Relaxed structures: Fm-3m LiF(100) on Fm-3m BaO(100)

2 cells of LiF(100) on 1 of BaO(100), with [010] along [011]; the film is strained by −1.7% and −1.7% in the plane and +1.4% along its normal. The learned potential PET-MAD placed the film on the substrate, for up to three pairs of terminations. DFT then relaxed up to 6 Å on each side of the interface, with the rest of the substrate held and the rest of the film rigid, and the same atoms of each slab alone.

The interface (7 Ba, 18 F, 18 Li and 7 O atoms), relaxed in r2SCAN+rVV10:
50
Lattice="3.9007 0 0 0 3.9007 0 0 0 50.4" pbc="T T F"
Ba 3.9 3.9 7.557
O 1.946 1.942 7.696
O 3.893 0.004 10.229
Ba 1.953 1.954 10.287
Ba 0 0 13.067
O 1.95 1.95 13.067
O 0 0 15.826
Ba 1.95 1.95 15.826
Ba 0 0 18.584
O 1.95 1.95 18.584
O 0.001 0.001 21.399
Ba 1.952 1.948 21.352
O 1.954 1.949 23.988
Ba 0.001 3.899 24.071
Li 1.953 1.947 26.006
F 0.002 1.947 26.524
F 1.952 3.897 26.52
Li 0.002 3.895 26.929
Li 0.002 1.945 28.714
F 0.002 3.897 28.731
Li 1.952 3.897 28.724
F 1.952 1.946 28.752
F 0.002 1.946 30.75
Li 1.953 1.945 30.735
F 1.953 3.897 30.749
Li 0.002 3.896 30.772
Li 0.002 1.946 32.765
F 1.953 1.946 32.765
F 0.002 3.897 32.765
Li 1.953 3.897 32.765
F 0.002 1.946 34.775
Li 1.953 1.946 34.775
Li 0.002 3.897 34.775
F 1.953 3.897 34.775
Li 0.002 1.946 36.786
F 1.953 1.946 36.786
F 0.002 3.897 36.786
Li 1.953 3.897 36.786
F 0.002 1.946 38.796
Li 1.953 1.946 38.796
Li 0.002 3.897 38.796
F 1.953 3.897 38.796
Li 0.006 1.946 40.818
F 1.955 1.946 40.81
F 0.004 3.896 40.81
Li 1.957 3.897 40.818
Li 1.956 1.944 42.775
Li 0.006 3.895 42.775
F 0.005 1.946 42.857
F 1.956 3.897 42.857

The strained slab of Fm-3m LiF(100) alone (18 F and 18 Li atoms), relaxed in r2SCAN+rVV10:
36
Lattice="3.9007 0 0 0 3.9007 0 0 0 30.24" pbc="T T F"
F 0.005 1.944 7.053
Li 1.956 1.942 7.111
Li 0.005 3.893 7.114
F 1.954 3.894 7.053
Li 0.004 1.943 9.075
F 1.954 1.944 9.089
F 0.004 3.895 9.089
Li 1.954 3.893 9.075
F 0.004 1.945 11.099
Li 1.953 1.944 11.099
Li 0.003 3.895 11.101
F 1.954 3.896 11.099
Li 0.003 1.946 13.113
F 1.953 1.946 13.113
F 0.003 3.896 13.113
Li 1.953 3.896 13.113
F 0.003 1.946 15.123
Li 1.953 1.946 15.123
Li 0.003 3.896 15.123
F 1.953 3.896 15.123
Li 0.003 1.946 17.133
F 1.953 1.946 17.133
F 0.003 3.896 17.133
Li 1.953 3.896 17.133
F 0.003 1.946 19.144
Li 1.953 1.946 19.144
Li 0.003 3.896 19.144
F 1.953 3.896 19.144
Li 0.007 1.946 21.166
F 1.955 1.946 21.158
F 0.005 3.896 21.158
Li 1.957 3.896 21.166
Li 1.956 1.944 23.123
Li 0.006 3.894 23.123
F 0.006 1.946 23.204
F 1.956 3.897 23.204
